Relaxed point defects in Bi2InLuS6 (Pmn21)

Each is one defect in a periodic cell, named by the atoms that it adds and removes. Nearby atoms may have rearranged, and its site needn't be the most stable one. Unless it was free, the lattice is the bulk crystal's, which may come from another functional.

One interstitial Bi atom (Bi13In6Lu6S36, charge +3), relaxed in r2SCAN+rVV10:
61
Lattice="0 -9.5251 0 -11.7186 0 0 0 0 -13.0515" pbc="T T T"
S -9.758 -4.093 -12.785
S -1.96 -4.099 -12.779
S -5.858 -4.008 -12.776
In -9.732 -8.823 -12.641
In -5.861 -8.836 -12.556
In -1.98 -8.826 -12.644
S 0.001 -7.488 -11.541
S -7.838 -7.443 -11.504
S -3.885 -7.445 -11.508
Bi -0.004 -2.548 -11.444
Bi -7.717 -2.42 -11.104
Bi -4.002 -2.418 -11.11
S -9.79 -0.821 -10.534
S -1.932 -0.816 -10.532
S -5.861 -0.709 -10.406
S -9.667 -4.923 -9.379
S -2.032 -4.925 -9.382
S -5.844 -5.172 -9.349
Bi -11.715 -9.435 -8.869
Bi -7.816 -6.804 -8.626
Bi -3.891 -6.804 -8.641
Bi -11.711 -6.275 -8.598
S -7.779 -2.277 -8.047
S -3.924 -2.269 -8.047
S -11.716 -2.278 -7.864
S -5.851 -8.455 -6.964
Lu -5.846 -3.786 -7.016
S -9.795 -8.564 -6.939
S -1.895 -8.587 -6.904
Lu -9.627 -3.763 -6.944
Lu -2.082 -3.763 -6.949
S -7.793 -5.51 -6.223
S -3.906 -5.523 -6.228
S -11.715 -5.301 -6.169
In -7.772 -0.644 -6.121
In -3.942 -0.649 -6.112
In -0.018 -0.921 -5.595
S -5.858 -2.081 -5
S -9.647 -2.124 -4.903
S -2.078 -2.147 -4.891
Bi -5.854 -7.191 -4.503
Bi -9.743 -7.225 -4.42
Bi -1.962 -7.22 -4.419
S -7.801 -8.878 -3.907
S -3.906 -8.874 -3.903
S -11.71 -8.852 -3.701
S -0.004 -4.378 -2.854
S -7.785 -4.397 -2.837
S -3.949 -4.398 -2.835
Bi -5.861 -2.681 -2.237
Bi -9.736 -2.743 -2.128
Bi -1.986 -2.749 -2.12
S -9.729 -7.192 -1.571
S -1.99 -7.193 -1.568
S -5.863 -7.258 -1.52
Lu 0.001 -5.775 -0.552
Lu -7.77 -5.758 -0.496
Lu -3.953 -5.762 -0.497
S -0.003 -1.006 -0.507
S -7.836 -1.015 -0.371
S -3.885 -1.016 -0.375

One interstitial Bi atom (Bi13In6Lu6S36, charge +2, atomic moments summing to 0.7 μB), relaxed in r2SCAN+rVV10:
61
Lattice="0 -9.5251 0 -11.7186 0 0 0 0 -13.0515" pbc="T T T"
S -9.779 -4.04 -12.774
S -1.937 -4.049 -12.769
In -9.7 -8.821 -12.679
In -2.014 -8.82 -12.678
S -5.857 -3.998 -12.713
In -5.869 -8.827 -12.566
S -11.717 -7.443 -11.657
S -7.835 -7.436 -11.508
S -3.893 -7.443 -11.514
Bi 0.001 -2.42 -11.329
Bi -7.744 -2.363 -11.026
Bi -3.971 -2.357 -11.037
S -9.789 -0.716 -10.492
S -1.93 -0.71 -10.494
S -5.859 -0.654 -10.374
S -9.356 -4.882 -9.458
S -2.355 -4.876 -9.465
S -5.846 -5.257 -9.31
Bi -11.717 -6.059 -9.148
Bi -11.714 -9.183 -8.719
Bi -7.808 -6.848 -8.616
Bi -3.891 -6.848 -8.635
S -7.756 -2.305 -8.018
S -3.943 -2.298 -8.016
S -11.713 -2.292 -7.926
Lu -9.682 -3.829 -7.006
Lu -5.844 -3.842 -6.992
Lu -2.022 -3.829 -7.011
S -9.787 -8.665 -6.862
S -5.852 -8.527 -6.904
S -1.904 -8.705 -6.821
S -11.714 -5.465 -6.416
S -7.808 -5.557 -6.201
S -3.889 -5.569 -6.205
In -7.766 -0.72 -6.061
In -3.958 -0.733 -6.046
In -0.018 -1.002 -5.595
S -2.079 -2.252 -4.91
S -9.645 -2.227 -4.921
S -5.866 -2.151 -4.948
Bi -9.778 -7.255 -4.456
Bi -5.856 -7.231 -4.507
Bi -1.93 -7.249 -4.452
S -7.83 -8.891 -3.878
S -3.88 -8.891 -3.874
S -11.711 -8.915 -3.686
S -0.002 -4.339 -2.891
S -7.784 -4.38 -2.799
S -3.945 -4.375 -2.794
Bi -5.865 -2.679 -2.153
Bi -9.735 -2.72 -2.121
Bi -1.986 -2.72 -2.107
S -9.721 -7.16 -1.576
S -1.996 -7.158 -1.572
S -5.861 -7.217 -1.502
Lu -11.715 -5.709 -0.609
Lu -7.782 -5.721 -0.463
Lu -3.942 -5.724 -0.464
S -11.717 -0.971 -0.467
S -7.82 -1.007 -0.373
S -3.9 -1.003 -0.376

One interstitial In atom (Bi12In7Lu6S36, charge +3), loosely relaxed in r2SCAN+rVV10:
61
Lattice="0 -9.5251 0 -11.7186 0 0 0 0 -13.0515" pbc="T T T"
S -9.765 -3.882 -12.76
In -9.761 -8.613 -12.725
S -5.841 -3.857 -12.724
S -1.971 -3.858 -12.725
In -5.843 -8.677 -12.534
In -1.966 -8.676 -12.536
S -11.673 -7.299 -11.569
S -7.855 -7.3 -11.564
S -3.907 -7.281 -11.488
Bi -7.689 -2.267 -11.242
Bi -0.122 -2.271 -11.245
Bi -3.905 -2.12 -10.942
S -9.769 -0.632 -10.601
S -5.907 -0.524 -10.319
S -1.906 -0.525 -10.321
S -5.844 -5.267 -9.32
S -1.973 -5.267 -9.325
S -9.769 -5.242 -9.264
Bi -7.804 -6.911 -8.651
Bi -3.91 -6.944 -8.697
Bi -0.018 -6.913 -8.655
In -9.767 -1.042 -8.262
S -7.819 -2.479 -7.991
S -3.916 -2.477 -8.002
S 0 -2.474 -7.983
Lu -5.823 -4.015 -6.95
Lu -2.006 -4.012 -6.956
S -9.771 -8.597 -6.917
S -5.913 -8.725 -6.789
S -1.904 -8.73 -6.79
Lu -9.771 -4.127 -6.842
S -7.783 -5.701 -6.165
S -3.911 -5.691 -6.173
S -0.043 -5.702 -6.173
In -3.908 -0.8 -6.066
In -7.635 -0.854 -5.759
In -0.177 -0.856 -5.757
S -9.762 -2.154 -5.047
S -5.77 -2.311 -4.943
S -2.041 -2.312 -4.943
Bi -5.827 -7.363 -4.39
Bi -1.99 -7.363 -4.394
Bi -9.766 -7.367 -4.209
S -3.906 -9.055 -3.767
S -7.803 -9.006 -3.625
S -0.008 -9.006 -3.625
S -7.798 -4.203 -2.812
S -3.907 -4.238 -2.768
S -0.014 -4.201 -2.816
Bi -9.764 -2.577 -2.112
Bi -5.825 -2.547 -2.123
Bi -1.986 -2.546 -2.124
S -9.765 -6.943 -1.578
S -5.845 -7.058 -1.493
S -1.971 -7.058 -1.495
Lu -3.909 -5.585 -0.462
Lu -7.754 -5.528 -0.487
Lu -0.062 -5.529 -0.493
S -11.712 -0.827 -0.396
S -7.818 -0.824 -0.396
S -3.905 -0.823 -0.3

One interstitial In atom (Bi12In7Lu6S36, charge +1), relaxed in r2SCAN+rVV10:
61
Lattice="0 -9.5251 0 -11.7186 0 0 0 0 -13.0515" pbc="T T T"
S -9.784 -4.038 -12.778
S -5.869 -4.002 -12.753
S -1.951 -4.044 -12.771
In -9.734 -8.775 -12.585
In -1.997 -8.775 -12.578
In -5.866 -8.822 -12.539
S -0.005 -7.369 -11.586
S -7.82 -7.416 -11.477
S -3.914 -7.416 -11.474
Bi -0.011 -2.447 -11.337
Bi -7.766 -2.379 -11.051
Bi -3.976 -2.371 -11.057
S -9.783 -0.759 -10.481
S -1.958 -0.754 -10.475
S -5.864 -0.682 -10.373
S -2.124 -4.987 -9.391
S -9.545 -4.945 -9.402
S -5.833 -5.194 -9.31
In -0.014 -9.378 -8.853
Bi -11.694 -6.426 -8.824
Bi -7.802 -6.802 -8.576
Bi -3.894 -6.824 -8.566
S -7.777 -2.287 -8.009
S -3.902 -2.287 -8.011
S -11.712 -2.27 -7.9
Lu -9.694 -3.79 -6.98
Lu -5.834 -3.785 -6.995
Lu -1.996 -3.803 -6.984
S -5.848 -8.491 -6.889
S -9.753 -8.581 -6.841
S -1.95 -8.6 -6.804
S -7.796 -5.499 -6.189
S -3.891 -5.518 -6.187
S -11.702 -5.431 -6.232
In -7.776 -0.668 -6.049
In -3.928 -0.679 -6.038
In -0.011 -0.884 -5.677
S -5.855 -2.115 -4.958
S -9.667 -2.155 -4.912
S -2.046 -2.18 -4.904
Bi -9.745 -7.243 -4.499
Bi -1.963 -7.243 -4.471
Bi -5.853 -7.229 -4.435
S -7.79 -8.889 -3.824
S -3.921 -8.893 -3.815
S -11.708 -8.864 -3.714
S -0.012 -4.303 -2.861
S -7.808 -4.357 -2.799
S -3.938 -4.362 -2.795
Bi -9.744 -2.678 -2.115
Bi -5.868 -2.662 -2.135
Bi -1.995 -2.684 -2.108
S -9.735 -7.184 -1.531
S -5.867 -7.206 -1.482
S -1.999 -7.186 -1.526
Lu -0.007 -5.721 -0.596
Lu -7.801 -5.725 -0.466
Lu -3.935 -5.727 -0.46
S -7.817 -0.99 -0.356
S -3.916 -0.991 -0.355
S -0.013 -0.952 -0.442

One interstitial In atom (Bi12In7Lu6S36, charge +2, atomic moments summing to 0.7 μB), relaxed in r2SCAN+rVV10:
61
Lattice="0 -9.5251 0 -11.7186 0 0 0 0 -13.0515" pbc="T T T"
S -9.78 -4.008 -12.763
S -1.946 -4.011 -12.758
S -5.863 -3.948 -12.734
In -9.744 -8.743 -12.604
In -1.982 -8.745 -12.597
In -5.865 -8.785 -12.543
S -0.003 -7.356 -11.582
S -7.829 -7.384 -11.489
S -3.901 -7.385 -11.492
Bi -0.005 -2.412 -11.353
Bi -7.764 -2.315 -11.034
Bi -3.969 -2.314 -11.031
S -9.824 -0.686 -10.447
S -1.908 -0.687 -10.442
S -5.864 -0.632 -10.355
S -9.621 -4.995 -9.386
S -2.074 -5.007 -9.385
S -5.841 -5.223 -9.313
Bi -11.707 -6.449 -8.771
In -0.009 -9.491 -8.727
Bi -3.894 -6.854 -8.605
Bi -7.812 -6.845 -8.604
S -7.792 -2.328 -8.028
S -3.908 -2.328 -8.027
S -11.713 -2.328 -7.881
Lu -9.683 -3.832 -6.958
Lu -5.847 -3.824 -6.998
Lu -2.019 -3.836 -6.963
S -1.899 -8.654 -6.871
S -9.802 -8.635 -6.898
S -5.85 -8.515 -6.918
S -3.9 -5.554 -6.198
S -11.71 -5.452 -6.228
S -7.799 -5.546 -6.196
In -7.774 -0.7 -6.081
In -3.937 -0.705 -6.074
In -0.009 -0.966 -5.607
S -5.857 -2.126 -4.983
S -9.643 -2.184 -4.909
S -2.075 -2.202 -4.902
Bi -9.757 -7.274 -4.47
Bi -1.949 -7.273 -4.455
Bi -5.854 -7.24 -4.469
S -7.802 -8.914 -3.863
S -3.905 -8.915 -3.856
S -11.708 -8.902 -3.685
S -0.006 -4.277 -2.857
S -7.786 -4.324 -2.794
S -3.949 -4.326 -2.794
Bi -5.863 -2.626 -2.16
Bi -9.737 -2.662 -2.099
Bi -1.991 -2.666 -2.092
S -9.729 -7.137 -1.56
S -1.996 -7.143 -1.556
S -5.863 -7.178 -1.496
Lu -0.005 -5.688 -0.586
Lu -7.79 -5.686 -0.467
Lu -3.936 -5.687 -0.469
S -0.005 -0.929 -0.456
S -7.84 -0.938 -0.333
S -3.886 -0.94 -0.328

S in place of one Lu atom (Bi12In6Lu5S37, charge +1), loosely relaxed in r2SCAN+rVV10:
60
Lattice="0 -9.5251 0 -11.7186 0 0 0 0 -13.0515" pbc="T T T"
S -9.731 -3.863 -12.654
S -5.872 -3.833 -12.718
In -5.864 -8.636 -12.572
S -2.007 -3.849 -12.647
In -9.826 -8.685 -12.399
In -1.888 -8.668 -12.407
S -7.85 -7.282 -11.564
S -3.872 -7.284 -11.558
S -11.713 -7.209 -11.563
Bi -0.003 -2.235 -10.97
Bi -7.821 -2.144 -10.972
Bi -3.897 -2.143 -11
S -5.866 -0.445 -10.368
S -1.935 -0.542 -10.253
S -9.795 -0.545 -10.239
S -9.753 -5.326 -9.334
S -5.864 -5.341 -9.346
S -1.975 -5.328 -9.336
Bi -0.006 -6.981 -8.764
Bi -7.812 -6.985 -8.612
Bi -3.918 -6.985 -8.612
S -0.01 -2.484 -8.055
S -7.815 -2.454 -8.037
S -3.92 -2.457 -8.044
Lu -5.867 -3.956 -7.052
Lu -9.774 -3.945 -7.019
Lu -1.967 -3.945 -7.023
S -9.767 -8.752 -6.912
S -1.965 -8.754 -6.912
S -5.865 -8.736 -6.812
S -7.812 -5.663 -6.231
S -3.922 -5.665 -6.231
S -0.009 -5.669 -6.248
In -7.848 -0.887 -5.964
In -3.888 -0.89 -5.974
In -0.007 -0.933 -5.996
S -5.864 -2.28 -4.983
S -9.8 -2.316 -4.947
S -1.929 -2.32 -4.946
Bi -9.802 -7.37 -4.674
Bi -1.932 -7.374 -4.675
Bi -5.866 -7.4 -4.471
S -0.005 -8.998 -3.852
S -3.864 -8.988 -3.755
S -7.864 -8.984 -3.748
S -7.827 -4.184 -2.758
S -3.908 -4.189 -2.751
S -0.012 -4.428 -2.686
Bi -5.867 -2.545 -2.153
Bi -9.721 -2.532 -1.853
Bi -2.013 -2.534 -1.864
S -5.861 -7.019 -1.494
S -10.028 -6.94 -1.539
S -1.704 -6.938 -1.531
S -0.004 -5.776 -0.983
Lu -7.821 -5.49 -0.44
Lu -3.923 -5.481 -0.421
S -3.82 -0.779 -0.356
S -7.916 -0.79 -0.347
S -0.002 -0.828 -0.295

S in place of one Lu atom (Bi12In6Lu5S37, charge -1), loosely relaxed in r2SCAN+rVV10:
60
Lattice="0 -9.5251 0 -11.7186 0 0 0 0 -13.0515" pbc="T T T"
S -5.806 -3.737 -12.709
In -1.894 -8.517 -12.559
S -1.938 -3.857 -12.627
S -9.566 -3.556 -12.614
In -5.855 -8.489 -12.502
In -9.783 -8.534 -12.405
S -11.711 -7.125 -11.584
S -3.884 -7.188 -11.51
S -7.837 -7.13 -11.492
Bi -11.663 -2.132 -11.028
Bi -3.828 -2.093 -11.029
Bi -7.744 -2.037 -11.033
S -5.736 -0.354 -10.305
S -1.89 -0.433 -10.343
S -9.734 -0.447 -10.248
S -9.811 -5.397 -9.289
S -5.891 -5.421 -9.284
S -2.004 -5.425 -9.288
Bi -0.044 -7.1 -8.815
Bi -7.851 -7.05 -8.588
Bi -3.946 -7.087 -8.57
S -3.921 -2.576 -8.056
S -0.054 -2.559 -8.072
S -7.861 -2.558 -8.046
Lu -1.972 -4.057 -6.975
Lu -9.843 -4.026 -6.993
Lu -5.895 -4.026 -7.021
S -9.819 -8.825 -6.889
S -5.934 -8.79 -6.843
S -2.017 -8.813 -6.836
S -0.041 -5.76 -6.196
S -7.862 -5.72 -6.179
S -3.963 -5.737 -6.173
In -7.885 -0.971 -6.01
In -3.895 -0.989 -6.042
In -0.09 -0.966 -6.026
S -9.852 -2.342 -4.971
S -5.899 -2.34 -5.005
S -1.935 -2.394 -4.947
Bi -9.863 -7.439 -4.63
Bi -5.918 -7.494 -4.474
Bi -2.033 -7.486 -4.358
S -3.992 -9.188 -3.817
S -7.897 -9.091 -3.777
S -0.034 -9.088 -3.768
S -11.436 -4.322 -2.703
S -7.769 -4.054 -2.724
S -3.874 -4.058 -2.731
Bi -5.82 -2.416 -2.106
Bi -9.677 -2.378 -1.937
Bi -1.962 -2.482 -1.757
S -2.338 -7.214 -1.611
S -9.657 -6.919 -1.612
S -5.959 -6.923 -1.5
S -11.325 -5.702 -1.189
Lu -3.888 -5.512 -0.508
Lu -7.792 -5.353 -0.404
S -3.783 -0.794 -0.346
S -11.642 -0.726 -0.309
S -7.738 -0.597 -0.284

S in place of one Lu atom (Bi12In6Lu5S37, charge -3), loosely relaxed in r2SCAN+rVV10:
60
Lattice="0 -9.5251 0 -11.7186 0 0 0 0 -13.0515" pbc="T T T"
S -5.792 -3.967 -12.772
S -2.046 -3.769 -12.672
S -9.62 -3.805 -12.649
In -9.733 -8.625 -12.487
In -5.822 -8.627 -12.45
In -1.769 -8.563 -12.092
S -7.786 -7.217 -11.462
S -11.593 -7.13 -11.466
S -3.876 -7.171 -11.421
Bi -11.642 -2.353 -11.127
Bi -3.934 -2.26 -11.123
Bi -7.772 -2.149 -11.057
S -1.921 -0.697 -10.27
S -9.763 -0.58 -10.333
S -5.829 -0.452 -10.255
S -5.863 -5.257 -9.255
S -1.92 -5.275 -9.265
S -9.724 -5.262 -9.248
Bi -11.666 -6.973 -8.698
Bi -3.903 -6.916 -8.634
Bi -7.8 -6.949 -8.538
S -3.893 -2.483 -8.054
S -11.679 -2.482 -8.049
S -7.794 -2.46 -8.036
S -1.915 -8.73 -7.046
Lu -5.841 -3.891 -6.956
Lu -1.917 -3.893 -6.957
S -9.739 -8.637 -6.855
S -5.863 -8.628 -6.882
Lu -9.744 -3.913 -6.938
S -7.785 -5.607 -6.158
S -3.886 -5.59 -6.151
S -11.705 -5.574 -6.124
In -11.66 -0.826 -6.08
In -7.831 -0.8 -6.075
In -3.887 -0.842 -6.108
S -9.724 -2.188 -4.982
S -5.857 -2.171 -4.993
S -1.935 -2.154 -5.008
Bi -1.881 -7.288 -4.675
Bi -5.856 -7.348 -4.447
Bi -9.742 -7.357 -4.149
S -3.888 -8.962 -3.936
S -7.767 -9.043 -3.778
S -0.008 -9.013 -3.82
S -7.826 -4.214 -2.774
S -3.903 -4.094 -2.777
S -11.717 -3.969 -2.738
Bi -5.865 -2.54 -2.006
S -1.449 -6.361 -1.947
Bi -9.768 -2.531 -1.92
Bi -1.915 -2.448 -1.941
S -9.749 -7.083 -1.469
S -5.842 -7.054 -1.491
S -2.493 -8.08 -1.333
Lu -3.685 -5.691 -0.654
Lu -7.844 -5.58 -0.505
S -11.647 -0.869 -0.271
S -4.055 -0.851 -0.278
S -7.756 -0.744 -0.278

S in place of one Lu atom (Bi12In6Lu5S37, charge -2, atomic moments summing to 0.7 μB), loosely relaxed in r2SCAN+rVV10:
60
Lattice="0 -9.5251 0 -11.7186 0 0 0 0 -13.0515" pbc="T T T"
S -5.793 -3.927 -12.764
S -2.045 -3.754 -12.663
S -9.637 -3.764 -12.634
In -9.746 -8.586 -12.489
In -5.829 -8.598 -12.452
In -1.814 -8.662 -12.143
S -7.793 -7.197 -11.461
S -3.842 -7.178 -11.477
S -11.665 -7.135 -11.529
Bi -11.658 -2.324 -11.079
Bi -3.944 -2.236 -11.079
Bi -7.79 -2.124 -11.046
S -9.777 -0.544 -10.33
S -1.932 -0.682 -10.204
S -5.83 -0.428 -10.25
S -9.723 -5.305 -9.26
S -5.852 -5.294 -9.269
S -1.916 -5.29 -9.286
Bi -11.672 -7 -8.787
Bi -3.895 -6.94 -8.647
Bi -7.791 -6.986 -8.529
S -11.662 -2.509 -8.046
S -7.803 -2.496 -8.026
S -3.891 -2.509 -8.043
S -1.921 -8.762 -7.021
Lu -5.841 -3.926 -6.965
Lu -1.907 -3.921 -6.967
Lu -9.745 -3.962 -6.934
S -9.73 -8.672 -6.834
S -5.836 -8.669 -6.846
S -7.774 -5.639 -6.152
S -3.871 -5.635 -6.167
S -0.001 -5.634 -6.133
In -11.628 -0.87 -6.058
In -3.886 -0.889 -6.075
In -7.83 -0.828 -6.06
S -9.725 -2.244 -4.966
S -5.857 -2.207 -4.99
S -1.909 -2.189 -5.002
Bi -1.862 -7.334 -4.769
Bi -5.85 -7.375 -4.417
Bi -9.728 -7.375 -4.167
S -3.871 -8.993 -3.873
S -7.762 -9.069 -3.757
S -0.001 -9.021 -3.819
S -7.829 -4.155 -2.757
S -3.917 -4.058 -2.797
S -11.707 -3.987 -2.683
S -1.417 -6.223 -2.047
Bi -5.863 -2.5 -2.006
Bi -9.75 -2.494 -1.909
Bi -1.926 -2.431 -1.926
S -9.762 -7.054 -1.477
S -5.853 -7.017 -1.488
S -2.475 -7.89 -1.443
Lu -3.71 -5.607 -0.657
Lu -7.86 -5.552 -0.495
S -7.761 -0.721 -0.271
S -3.985 -0.793 -0.244
S 0.001 -0.822 -0.246

S in place of one Bi atom (Bi11In6Lu6S37, charge +1), relaxed in r2SCAN+rVV10:
60
Lattice="0 -9.5251 0 -11.7186 0 0 0 0 -13.0515" pbc="T T T"
S -9.736 -3.886 -12.723
S -1.979 -3.886 -12.715
S -5.857 -3.837 -12.672
In -2.016 -8.563 -12.554
In -5.853 -8.713 -12.502
In -9.694 -8.562 -12.546
S -11.717 -7.314 -11.512
S -7.797 -7.319 -11.432
S -3.913 -7.32 -11.43
S -11.714 -1.628 -11.346
Bi -7.82 -2.301 -11.116
Bi -3.887 -2.297 -11.111
S -10.089 -0.691 -10.443
S -1.626 -0.689 -10.444
S -5.86 -0.633 -10.373
S -9.756 -5.325 -9.298
S -5.858 -5.316 -9.291
S -1.961 -5.323 -9.296
Bi -7.816 -6.932 -8.482
Bi -3.904 -6.93 -8.479
Bi -0.001 -6.935 -8.546
S -7.829 -2.403 -8.054
S -3.889 -2.403 -8.059
S -11.717 -2.427 -8.017
Lu -5.859 -3.895 -7.051
Lu -9.786 -3.902 -7.041
Lu -1.932 -3.899 -7.039
S -9.773 -8.703 -6.844
S -5.861 -8.682 -6.814
S -1.949 -8.705 -6.848
S -7.806 -5.59 -6.15
S 0 -5.633 -6.174
S -3.913 -5.589 -6.148
In -0.002 -0.921 -5.997
In -7.822 -0.845 -6.014
In -3.9 -0.845 -6.016
S -9.731 -2.274 -4.958
S -5.857 -2.251 -4.979
S -1.985 -2.271 -4.956
Bi -9.773 -7.393 -4.479
Bi -1.951 -7.391 -4.482
Bi -5.86 -7.375 -4.442
S 0 -9.059 -3.769
S -7.812 -9.03 -3.769
S -3.904 -9.03 -3.771
S -3.956 -4.251 -2.757
S 0.001 -4.264 -2.773
S -7.764 -4.243 -2.761
Bi -5.856 -2.525 -2.196
Bi -9.734 -2.623 -2.125
Bi -1.984 -2.632 -2.12
S -9.78 -7.029 -1.504
S -1.94 -7.023 -1.511
S -5.859 -7.085 -1.45
Lu -7.82 -5.606 -0.43
Lu -3.898 -5.607 -0.424
Lu 0.001 -5.518 -0.41
S -11.715 -0.852 -0.268
S -7.87 -0.823 -0.305
S -3.837 -0.821 -0.307

S in place of one In atom (Bi12In5Lu6S37, charge +1), loosely relaxed in r2SCAN+rVV10:
60
Lattice="0 -9.5251 0 -11.7186 0 0 0 0 -13.0515" pbc="T T T"
S -5.865 -3.886 -12.806
S -9.761 -3.922 -12.681
S -1.962 -3.918 -12.676
In -9.739 -8.634 -12.511
In -5.859 -8.638 -12.502
In -1.983 -8.634 -12.51
S 0 -7.29 -11.492
S -7.802 -7.224 -11.528
S -3.923 -7.223 -11.527
Bi -7.794 -2.161 -11
Bi -3.924 -2.158 -11
Bi 0.001 -2.113 -10.887
S -9.736 -0.496 -10.285
S -5.863 -0.504 -10.287
S -1.985 -0.494 -10.285
S -9.804 -5.301 -9.3
S -1.914 -5.317 -9.317
S -5.857 -5.243 -9.289
Bi -11.716 -7.024 -8.604
Bi -7.822 -6.916 -8.604
Bi -3.896 -6.923 -8.599
S -7.837 -2.489 -7.998
S -3.885 -2.489 -8.011
S 0.001 -2.44 -7.908
S -9.697 -8.682 -6.951
Lu -9.796 -3.979 -7.012
Lu -5.858 -3.964 -6.96
Lu -1.925 -3.985 -7.043
S -2.026 -8.685 -6.945
S -5.855 -8.621 -6.933
S -0.005 -5.691 -6.181
In -7.762 -0.752 -6.183
In -3.951 -0.76 -6.18
S -7.831 -5.639 -6.14
S -3.886 -5.636 -6.14
S -0.009 -1.114 -5.716
S -10.041 -2.156 -5.002
S -5.852 -2.194 -5.033
S -1.683 -2.177 -5.003
Bi -9.758 -7.472 -4.622
Bi -1.961 -7.471 -4.61
Bi -5.859 -7.442 -4.449
S -0.002 -9.232 -3.852
S -7.826 -9.12 -3.863
S -3.89 -9.118 -3.859
S -7.876 -4.095 -2.839
S -3.851 -4.101 -2.836
S -11.717 -4.155 -2.709
Bi -5.859 -2.507 -2.124
Bi -9.8 -2.512 -1.858
Bi -1.918 -2.519 -1.86
S -5.863 -7.108 -1.56
S -9.785 -7.125 -1.55
S -1.949 -7.123 -1.547
Lu -7.824 -5.588 -0.592
Lu -3.908 -5.585 -0.585
Lu -0.009 -5.637 -0.517
S -7.809 -0.823 -0.292
S -3.91 -0.82 -0.296
S -0.002 -0.854 -0.243

Lu in place of one S atom (Bi12In6Lu7S35, charge +1), loosely relaxed in r2SCAN+rVV10:
60
Lattice="0 -9.5251 0 -11.7186 0 0 0 0 -13.0515" pbc="T T T"
In -1.999 -8.554 -12.669
In -9.729 -8.545 -12.665
S -5.868 -3.685 -12.638
In -5.861 -8.481 -12.46
S -9.751 -3.768 -12.518
S -1.996 -3.763 -12.519
S 0 -7.099 -11.696
S -7.864 -7.117 -11.52
S -3.862 -7.125 -11.519
Bi -7.789 -1.934 -10.974
Bi -3.932 -1.938 -10.974
Bi -0.004 -1.937 -10.929
S -9.796 -0.264 -10.257
S -1.935 -0.265 -10.26
S -5.865 -0.313 -10.143
S -9.839 -5.564 -9.264
S -1.876 -5.564 -9.251
S -5.852 -5.458 -9.283
Bi -11.716 -7.383 -9.101
Bi -7.796 -7.129 -8.63
Bi -3.916 -7.128 -8.621
S -0.004 -2.614 -8.056
S -7.817 -2.595 -8.009
S -3.889 -2.593 -8.001
Lu -9.73 -4.123 -7.083
Lu -1.987 -4.123 -7.067
Lu -5.854 -4.121 -6.98
S -9.733 -8.909 -6.825
S -1.99 -8.914 -6.812
S -5.863 -8.773 -6.799
S -7.821 -5.809 -6.185
S -3.895 -5.814 -6.173
In -11.717 -0.952 -6.108
In -7.735 -0.949 -6.054
In -3.994 -0.939 -6.058
S -11.71 -5.656 -5.852
S -9.85 -2.515 -4.965
S -5.856 -2.383 -4.995
S -1.842 -2.527 -4.946
Bi -9.725 -7.606 -4.449
Bi -1.989 -7.605 -4.438
Bi -5.861 -7.51 -4.368
Lu -11.692 -3.952 -3.945
S -11.712 -9.229 -3.774
S -7.786 -9.236 -3.726
S -3.929 -9.228 -3.725
S -7.766 -4.059 -2.717
S -3.987 -4.076 -2.721
Bi -5.87 -2.382 -2.069
Bi -9.804 -2.584 -1.857
Bi -1.933 -2.627 -1.895
S -9.838 -6.787 -1.596
S -1.914 -6.8 -1.585
S -5.871 -6.927 -1.49
Lu -7.809 -5.408 -0.468
Lu -3.938 -5.412 -0.461
Lu -0.025 -5.237 -0.537
S -11.717 -0.65 -0.283
S -7.732 -0.613 -0.221
S -3.992 -0.634 -0.223

Lu in place of one S atom (Bi12In6Lu7S35, charge +3), loosely relaxed in r2SCAN+rVV10:
60
Lattice="0 -9.5251 0 -11.7186 0 0 0 0 -13.0515" pbc="T T T"
S -5.866 -3.69 -12.69
In -9.701 -8.507 -12.604
In -2.028 -8.515 -12.605
S -1.95 -3.758 -12.558
In -5.868 -8.465 -12.525
S -9.78 -3.767 -12.549
S -0.009 -7.2 -11.562
S -7.836 -7.113 -11.543
S -3.895 -7.118 -11.545
Bi -7.789 -1.967 -10.952
Bi -3.931 -1.976 -10.949
Bi -0.002 -1.945 -10.847
S -9.761 -0.287 -10.257
S -5.859 -0.316 -10.251
S -1.968 -0.293 -10.257
S -9.832 -5.568 -9.295
S -1.888 -5.559 -9.283
S -5.858 -5.469 -9.3
Bi -0.002 -7.331 -8.911
Bi -7.791 -7.129 -8.603
Bi -3.928 -7.127 -8.617
S -0.008 -2.601 -8.064
S -7.794 -2.59 -8.044
S -3.911 -2.584 -8.026
Lu -9.71 -4.111 -7.134
Lu -2.01 -4.116 -7.106
Lu -5.854 -4.149 -6.992
S -9.746 -8.917 -6.823
S -1.981 -8.926 -6.813
S -5.87 -8.801 -6.839
S -7.833 -5.813 -6.185
S -3.89 -5.827 -6.177
In -7.731 -0.967 -6.074
In -4.007 -0.953 -6.073
In -0.004 -0.963 -6.094
S -11.711 -5.67 -5.928
S -9.858 -2.546 -4.964
S -5.859 -2.41 -5.008
S -1.83 -2.567 -4.933
Bi -9.729 -7.639 -4.453
Bi -1.99 -7.628 -4.455
Bi -5.864 -7.535 -4.418
Lu -11.686 -3.977 -4.034
S -7.794 -9.268 -3.751
S 0.001 -9.257 -3.763
S -3.926 -9.252 -3.748
S -7.891 -3.976 -2.704
S -3.845 -3.959 -2.701
Bi -5.872 -2.39 -2.101
Bi -9.83 -2.356 -1.698
Bi -1.909 -2.348 -1.716
S -5.864 -6.925 -1.551
S -9.849 -6.788 -1.584
S -1.894 -6.799 -1.582
Lu -7.789 -5.402 -0.51
Lu -3.939 -5.403 -0.513
Lu -0.015 -5.412 -0.351
S -3.911 -0.668 -0.273
S -7.8 -0.644 -0.277
S -0.004 -0.644 -0.253
